Relaxed structures from a DFT study of an N dangling bond (backed by three Ga) near the interface of Si3N4 on the polar faces of GaN

They can include metastable forms and reference structures, such as a clean host or a free molecule. Learned potentials proposed many of the starting structures, and made any amorphous part.

A reaction's end (Ga75H22N146Si50, net moment 1 μB), relaxed in HSE06:
293
Lattice="11.4786 0 0 -0.4415 11.4701 0 -0.2932 -0.2245 23.9293" pbc="T T T"
H 7.234 10.296 0.018
N 10.162 1.232 0.442
N 0.033 6.628 0.536
N 9.185 4.404 0.681
N 6.995 1.958 0.817
N 3.84 2.711 0.835
N 0.761 3.563 0.831
N 6.136 4.969 0.763
N 2.156 8.857 0.845
N 10.536 9.635 0.789
N 4.303 11.085 0.772
N 1.684 0.432 0.86
N 3.046 5.761 0.893
N 8.313 7.353 0.923
N 7.419 10.402 1.003
N 5.262 8.06 1.107
Ga 8.74 2.498 1.25
Ga 10.141 7.837 1.349
Ga 9.231 10.974 1.314
Ga 0.401 1.68 1.358
Ga 5.693 3.165 1.409
Ga 10.952 4.873 1.412
Ga 4.748 6.223 1.417
Ga 1.779 7.027 1.373
Ga 0.834 10.184 1.397
Ga 6.529 0.265 1.451
Ga 3.375 0.901 1.45
Ga 2.576 4.068 1.472
Ga 7.847 5.56 1.457
Ga 3.897 9.35 1.5
Ga 7.031 8.62 1.564
N 0.353 1.741 3.337
N 8.797 2.504 3.27
N 10.967 4.831 3.335
N 10.107 7.844 3.312
N 9.218 10.938 3.296
N 6.532 0.192 3.404
N 3.475 0.947 3.403
N 5.653 3.258 3.37
N 2.567 3.995 3.413
N 7.876 5.548 3.378
N 4.812 6.307 3.397
N 1.69 7.088 3.357
N 3.9 9.371 3.426
N 0.81 10.123 3.369
N 7.014 8.614 3.475
Ga 1.681 0.451 3.985
Ga 10.091 1.236 3.992
Ga 7.013 1.994 3.956
Ga 3.901 2.731 4.031
Ga 0.799 3.507 4
Ga 9.212 4.266 3.981
Ga 6.106 5.024 4.024
Ga 3.018 5.801 3.984
Ga -0.054 6.598 4.018
Ga 8.356 7.33 4.022
Ga 5.229 8.084 4.05
Ga 2.115 8.861 4.029
Ga 10.526 9.646 3.978
Ga 7.457 10.43 4.013
Ga 4.343 11.161 4.062
N 7.007 1.985 5.93
N 9.214 4.273 5.933
N 3.02 5.803 5.949
N 10.526 9.645 5.938
N 1.687 0.456 5.96
N 10.092 1.221 5.956
N 3.901 2.74 5.98
N 0.807 3.509 5.955
N 6.116 5.03 5.964
N -0.068 6.58 5.964
N 8.343 7.341 5.961
N 5.226 8.094 5.988
N 2.127 8.873 5.975
N 7.453 10.414 5.963
N 4.342 11.159 6.004
Ga 6.559 0.208 6.601
Ga 3.444 0.964 6.624
Ga 0.378 1.73 6.623
Ga 8.762 2.491 6.585
Ga 5.673 3.241 6.592
Ga 2.576 4.021 6.6
Ga 10.978 4.787 6.592
Ga 7.884 5.55 6.566
Ga 4.783 6.298 6.597
Ga 1.711 7.082 6.596
Ga 10.103 7.876 6.604
Ga 7.003 8.623 6.576
Ga 3.894 9.368 6.611
Ga 0.806 10.15 6.62
Ga 9.215 10.91 6.612
N 8.758 2.495 8.537
N 5.666 3.235 8.543
N 10.991 4.789 8.543
N 7.879 5.563 8.503
N 4.788 6.286 8.545
N 1.716 7.085 8.537
N 6.996 8.625 8.521
N 6.548 0.193 8.562
N 3.445 0.964 8.578
N 0.388 1.726 8.595
N 2.577 4.017 8.558
N 10.108 7.902 8.552
N 3.892 9.354 8.551
N 0.815 10.146 8.591
N 9.213 10.907 8.572
Ga 9.204 4.298 9.129
Ga -0.055 6.599 9.14
Ga 8.333 7.352 9.121
Ga 5.233 8.079 9.14
Ga 10.085 1.226 9.194
Ga 6.992 1.977 9.188
Ga 3.897 2.748 9.216
Ga 0.833 3.513 9.24
Ga 6.127 5.015 9.157
Ga 3.013 5.798 9.199
Ga 2.133 8.857 9.22
Ga 7.442 10.395 9.189
Ga 4.319 11.138 9.177
Ga 1.705 0.44 9.281
Ga 10.545 9.677 9.285
N 8.343 7.374 11.036
N 10.063 1.241 11.133
N 9.199 4.337 11.053
N 6.141 4.98 11.108
N 3.005 5.801 11.145
N -0.061 6.632 11.059
N 5.246 8.042 11.077
N 4.28 11.088 11.113
N 6.993 1.96 11.155
N 3.896 2.754 11.17
N 0.829 3.527 11.235
N 2.145 8.83 11.177
N 7.428 10.391 11.159
N 1.716 0.424 11.259
N 10.553 9.739 11.317
Ga 6.476 0.155 11.716
Ga 8.774 2.562 11.697
Ga 10.961 4.864 11.652
Ga 7.872 5.619 11.715
Ga 4.798 6.246 11.706
Ga 10.09 7.893 11.732
Ga 6.997 8.582 11.704
Ga 3.93 9.276 11.747
Ga 0.353 1.71 11.844
Ga 5.666 3.214 11.774
Ga 1.674 7.05 11.816
Ga 3.489 0.959 11.859
Ga 2.605 4.05 11.922
Ga 9.127 10.999 11.863
Ga 0.928 10.102 12.006
H 3.74 1.109 13.443
H 0.212 1.518 13.388
N 8.948 2.947 13.548
N 6.109 0.011 13.551
N 10.798 5.193 13.585
N 8.085 5.767 13.63
N 5.016 6.088 13.602
N 9.992 7.809 13.627
N 6.981 8.269 13.593
N 1.396 7.128 13.738
N 4.056 8.669 13.74
N 2.949 4.273 13.799
N 9.027 -0.004 13.937
N 5.577 3.124 13.871
H -0.015 4.531 14.008
N 1.566 9.811 13.957
H 6.546 3.379 14.09
Si 9.157 4.567 14.077
Si 8.398 7.407 14.148
H 4.264 9.602 14.124
Si 5.494 7.598 14.192
Si -0.222 6.831 14.262
Si 4.552 4.638 14.359
H 0.456 2.653 14.462
Si 2.381 8.333 14.479
H 9.324 10.972 14.486
Si 5.611 1.335 14.585
Si 6.962 11.179 14.621
Si 8.843 1.714 14.712
N 0.558 3.395 15.156
N 7.264 1.372 15.286
Si 2.179 3.907 15.271
Si 0.901 10.594 15.252
N 1.528 0.801 15.508
N 9.209 4.319 15.742
N 10.678 10.646 15.674
N 3.37 2.739 15.845
N 4.663 0.465 15.902
N 10.108 1.834 15.905
N 5.693 7.643 15.902
N 8.467 7.851 15.854
N 6.589 10.171 15.922
N -0.393 6.78 16.01
N 4.701 4.827 16.089
Si 10.618 3.457 16.17
N 2.805 8.038 16.168
Si -0.092 0.802 16.279
Si 3.027 1.177 16.279
H 9.047 5.106 16.356
N 1.948 5.25 16.403
Si 7.037 8.584 16.433
Si 9.804 7.578 16.894
Si 4.377 7.925 16.897
N 1.29 10.023 16.891
Si 5.275 10.863 16.915
Si 4.534 3.337 16.982
H 6.414 2.047 17.06
Si 3.443 5.389 17.204
Si 0.49 5.747 17.151
Si -0.362 10.195 17.294
N 4.247 9.575 17.517
N 11.069 4.211 17.61
Si 2.513 9.16 17.593
N 5.689 2.351 17.714
H 6.809 6.05 17.843
N 2.596 1.354 17.924
N 10.302 8.911 17.93
N -0.139 0.311 18
N 9.399 6.428 18.087
N 4.063 6.696 18.097
N 7.087 8.767 18.147
N 6.849 0.118 18.168
N 3.502 3.999 18.203
H 2.051 0.613 18.336
N 0.599 6.747 18.58
H 8.742 2.14 18.679
Si 7.929 5.99 18.797
Si 2.679 2.725 18.94
Si 7.372 10.36 18.871
Si 10.064 3.889 19.047
Si 5.906 1.276 19.146
N 9.655 2.207 19.117
N 8.358 4.425 19.337
N 2.111 8.843 19.326
Si 10.371 0.683 19.416
Si 10.567 6.511 19.371
N 8.982 10.672 19.491
Si 10.109 9.296 19.631
Si 6.506 8.124 19.711
Si 4.278 6.278 19.818
N 4.985 -0.065 19.945
Si 1.601 7.262 19.927
N 1.304 3.029 19.963
N 3.817 2.29 20.125
N 10.932 4.977 20.072
N 5.429 4.904 20.177
N 7.499 6.858 20.246
N 2.56 5.856 20.254
N 9.894 7.774 20.311
N 4.898 7.929 20.254
N 6.647 9.752 20.311
N 6.399 2.479 20.358
Si 7.114 4.042 20.435
N 2.143 0.319 20.498
Si 1.128 4.657 20.605
N -0.022 9.888 20.577
Si 1.722 10.063 20.564
Si 3.778 0.724 20.799
Si 4.898 3.363 20.756
Si 4.793 9.744 20.791
Si 1.137 1.601 21.049
N 10.996 0.934 21.134
H -0.38 10.699 21.095
N 0.688 7.357 21.535
Si 8.693 7.373 21.465
H 0.145 8.217 21.486
N 3.149 9.901 21.65
Si 7.269 10.091 21.91
N 8.377 0.278 22.146
N 7.373 4.286 22.171
N 0.778 4.828 22.317
N 8.21 8.744 22.317
N 4.523 3.634 22.414
N 9.546 6.024 22.357
N 5.539 10.156 22.392
H 7.573 0.821 22.476
N 4.079 0.936 22.474
Si 9.813 1.255 22.5
N 1.681 2.301 22.534
N 10.129 3.03 22.522
H 5.539 6.12 22.578
Si -0.168 6.231 22.636
H 3.597 7.545 22.586
Si 8.975 4.391 22.834
Si 5.801 4.716 22.938
H 3.299 6.914 22.85
Si 4.061 10.825 22.949
Si 3.433 2.404 23.042
Si 0.384 3.35 23.038
H 10.173 9.395 23.7
H 7.966 7.285 23.843
H 1.924 8.63 23.755

A reaction's end (Ga75H22N146Si50, net moment 1 μB), relaxed in HSE06:
293
Lattice="11.4786 0 0 -0.4415 11.4701 0 -0.2932 -0.2245 23.9293" pbc="T T T"
H 7.301 10.258 0.004
N 10.168 1.223 0.431
N 0.045 6.622 0.542
N 9.19 4.394 0.688
N 7.004 1.955 0.81
N 3.847 2.706 0.835
N 0.773 3.562 0.832
N 6.146 4.973 0.765
N 2.179 8.849 0.837
N 10.555 9.626 0.796
N 4.314 11.079 0.767
N 1.697 0.424 0.857
N 3.069 5.769 0.886
N 5.282 8.068 0.899
N 8.331 7.333 0.967
N 7.437 10.383 0.995
Ga 8.748 2.491 1.251
Ga 9.247 10.963 1.318
Ga 6.545 0.254 1.433
Ga 0.413 1.675 1.352
Ga 5.7 3.162 1.406
Ga 10.96 4.868 1.414
Ga 4.766 6.251 1.42
Ga 1.793 7.021 1.368
Ga 10.156 7.828 1.36
Ga 0.856 10.175 1.398
Ga 3.386 0.895 1.451
Ga 2.592 4.076 1.467
Ga 7.856 5.538 1.483
Ga 3.93 9.328 1.49
Ga 7.017 8.598 1.565
N 0.363 1.736 3.332
N 8.807 2.496 3.269
N 10.975 4.826 3.337
N 10.118 7.84 3.321
N 9.23 10.931 3.297
N 6.545 0.184 3.39
N 3.486 0.94 3.402
N 5.662 3.252 3.367
N 2.578 3.993 3.409
N 7.883 5.535 3.398
N 4.827 6.308 3.389
N 1.701 7.083 3.354
N 3.92 9.356 3.409
N 0.825 10.116 3.368
N 7.014 8.604 3.467
Ga 1.691 0.446 3.983
Ga 10.101 1.23 3.99
Ga 7.021 1.985 3.951
Ga 3.91 2.726 4.027
Ga 0.81 3.503 3.996
Ga 9.223 4.256 3.988
Ga 6.109 5.018 4.027
Ga 3.033 5.799 3.98
Ga -0.042 6.593 4.02
Ga 8.362 7.325 4.021
Ga 2.133 8.854 4.022
Ga 10.541 9.64 3.98
Ga 7.466 10.42 4.006
Ga 5.239 8.076 4.059
Ga 4.355 11.149 4.052
N 7.014 1.98 5.926
N 9.223 4.267 5.937
N 3.028 5.799 5.946
N 10.535 9.642 5.938
N 1.694 0.453 5.957
N 10.1 1.217 5.954
N 3.909 2.737 5.976
N 0.815 3.505 5.952
N 6.12 5.025 5.966
N -0.059 6.576 5.965
N 8.35 7.338 5.961
N 5.234 8.09 5.992
N 2.138 8.869 5.97
N 7.461 10.408 5.958
N 4.351 11.153 5.995
Ga 6.566 0.203 6.597
Ga 3.453 0.959 6.618
Ga 0.386 1.726 6.621
Ga 8.768 2.485 6.584
Ga 5.68 3.236 6.591
Ga 2.583 4.018 6.597
Ga 10.987 4.782 6.592
Ga 7.891 5.546 6.565
Ga 4.789 6.294 6.6
Ga 1.719 7.08 6.593
Ga 10.11 7.872 6.602
Ga 7.011 8.619 6.577
Ga 3.902 9.366 6.611
Ga 0.816 10.146 6.618
Ga 9.222 10.906 6.61
N 8.763 2.493 8.537
N 5.671 3.233 8.542
N 10.996 4.787 8.543
N 7.884 5.561 8.502
N 4.792 6.285 8.546
N 1.721 7.085 8.535
N 7 8.624 8.521
N 6.552 0.191 8.559
N 3.45 0.963 8.573
N 0.393 1.725 8.593
N 2.581 4.015 8.555
N 10.113 7.901 8.551
N 3.896 9.353 8.55
N 0.82 10.145 8.589
N 9.218 10.906 8.57
Ga 9.209 4.297 9.128
Ga -0.05 6.597 9.139
Ga 8.338 7.351 9.12
Ga 5.238 8.079 9.139
Ga 10.09 1.225 9.192
Ga 6.997 1.976 9.186
Ga 3.901 2.747 9.213
Ga 0.838 3.511 9.238
Ga 6.132 5.013 9.155
Ga 3.017 5.796 9.198
Ga 2.137 8.856 9.22
Ga 7.447 10.394 9.188
Ga 4.323 11.138 9.173
Ga 1.71 0.438 9.278
Ga 10.55 9.676 9.282
N 8.345 7.375 11.035
N 10.065 1.242 11.132
N 9.202 4.338 11.052
N 6.144 4.981 11.106
N 3.006 5.801 11.143
N -0.058 6.633 11.058
N 5.247 8.044 11.076
N 4.281 11.089 11.109
N 6.995 1.962 11.154
N 3.897 2.756 11.168
N 0.83 3.527 11.234
N 2.146 8.832 11.178
N 7.43 10.393 11.158
N 1.719 0.424 11.258
N 10.554 9.74 11.316
Ga 6.477 0.158 11.712
Ga 8.776 2.563 11.696
Ga 10.963 4.866 11.652
Ga 7.874 5.62 11.714
Ga 4.799 6.247 11.702
Ga 10.092 7.894 11.731
Ga 6.999 8.584 11.702
Ga 3.931 9.278 11.745
Ga 0.355 1.711 11.843
Ga 5.667 3.216 11.772
Ga 1.676 7.051 11.816
Ga 3.491 0.961 11.856
Ga 2.605 4.052 11.92
Ga 9.129 11 11.861
Ga 0.929 10.104 12.007
H 3.741 1.115 13.441
H 0.217 1.517 13.387
N 6.103 0.018 13.544
N 8.95 2.95 13.547
N 10.798 5.198 13.586
N 8.085 5.77 13.629
N 5.013 6.092 13.598
N 9.992 7.812 13.627
N 6.979 8.27 13.591
N 1.395 7.131 13.737
N 4.052 8.674 13.738
N 2.94 4.28 13.799
N 9.024 0.002 13.936
N 5.569 3.131 13.87
H -0.016 4.534 14.01
N 1.557 9.813 13.963
H 6.537 3.386 14.092
Si 9.158 4.571 14.076
Si 8.398 7.41 14.147
H 4.261 9.607 14.123
Si 5.489 7.601 14.187
Si -0.222 6.835 14.264
Si 4.543 4.644 14.356
H 0.454 2.652 14.466
Si 2.377 8.338 14.479
H 9.315 10.975 14.488
Si 5.601 1.341 14.578
Si 6.956 11.19 14.613
Si 8.839 1.719 14.713
N 0.551 3.397 15.157
N 7.257 1.381 15.28
Si 2.169 3.916 15.272
Si 0.887 10.591 15.261
N 1.515 0.798 15.515
N 9.207 4.323 15.742
N 10.665 10.641 15.689
N 3.357 2.744 15.844
N 4.653 0.471 15.896
N 10.101 1.835 15.91
N 5.687 7.649 15.896
N 8.465 7.857 15.852
N 6.58 10.18 15.911
N -0.393 6.791 16.012
N 4.689 4.834 16.086
Si 10.614 3.458 16.173
N 2.801 8.042 16.168
Si -0.105 0.799 16.288
Si 3.016 1.181 16.276
H 9.049 5.111 16.354
N 1.937 5.258 16.408
Si 7.031 8.594 16.416
Si 9.802 7.584 16.897
Si 4.373 7.931 16.893
N 1.278 10.02 16.9
Si 5.266 10.87 16.906
Si 4.521 3.344 16.978
H 6.403 2.056 17.056
Si 3.434 5.398 17.203
Si 0.478 5.754 17.162
Si -0.372 10.193 17.312
N 4.241 9.581 17.515
N 11.064 4.211 17.614
Si 2.508 9.162 17.596
N 5.677 2.359 17.709
H 6.829 6.019 17.768
N 2.588 1.357 17.923
N 10.288 8.911 17.95
N -0.149 0.312 18.009
N 9.408 6.427 18.082
N 4.063 6.702 18.096
N 7.07 8.788 18.125
N 6.837 0.131 18.158
N 3.492 4.006 18.201
H 2.044 0.616 18.336
N 0.585 6.75 18.597
H 8.73 2.145 18.696
Si 7.923 5.987 18.753
Si 2.671 2.73 18.936
Si 7.361 10.372 18.853
Si 5.893 1.286 19.14
N 9.648 2.209 19.125
Si 10.058 3.892 19.05
N 8.352 4.431 19.329
N 2.109 8.845 19.33
Si 10.361 0.684 19.423
Si 10.546 6.518 19.397
N 8.964 10.674 19.506
Si 6.488 8.137 19.676
Si 10.083 9.277 19.655
Si 4.274 6.281 19.818
N 4.971 -0.065 19.941
Si 1.596 7.265 19.933
N 1.301 3.028 19.966
N 3.816 2.292 20.116
N 10.927 4.974 20.079
N 5.421 4.906 20.175
N 7.481 6.871 20.17
N 2.563 5.864 20.262
N 9.85 7.761 20.35
N 4.89 7.938 20.256
N 6.625 9.769 20.289
N 6.396 2.486 20.353
Si 7.108 4.057 20.43
N 2.135 0.314 20.501
Si 1.124 4.658 20.607
N -0.036 9.882 20.583
Si 1.711 10.058 20.571
Si 3.769 0.73 20.792
Si 4.896 3.364 20.754
Si 4.771 9.741 20.779
N 10.991 0.934 21.138
Si 1.132 1.599 21.05
H -0.391 10.693 21.102
Si 8.6 7.339 21.514
N 0.692 7.361 21.541
H 0.131 8.209 21.489
N 3.141 9.884 21.662
Si 7.232 10.216 21.859
N 8.343 0.37 22.114
N 7.369 4.304 22.169
N 0.793 4.828 22.319
N 8.326 8.924 22.253
N 4.525 3.619 22.415
N 9.569 6.014 22.368
N 5.536 10.166 22.377
N 4.072 0.932 22.468
H 7.553 0.926 22.458
Si 9.816 1.281 22.497
N 1.68 2.296 22.535
N 10.135 3.041 22.527
H 7.316 7.224 22.49
H 5.446 6.096 22.567
Si -0.16 6.227 22.638
Si 8.977 4.4 22.841
Si 5.79 4.712 22.942
Si 4.049 10.825 22.946
Si 3.431 2.399 23.042
Si 0.392 3.355 23.04
H 1.936 8.626 23.746
H 10.205 9.391 23.707
H 5.027 7.886 23.81
H 7.955 7.147 23.876
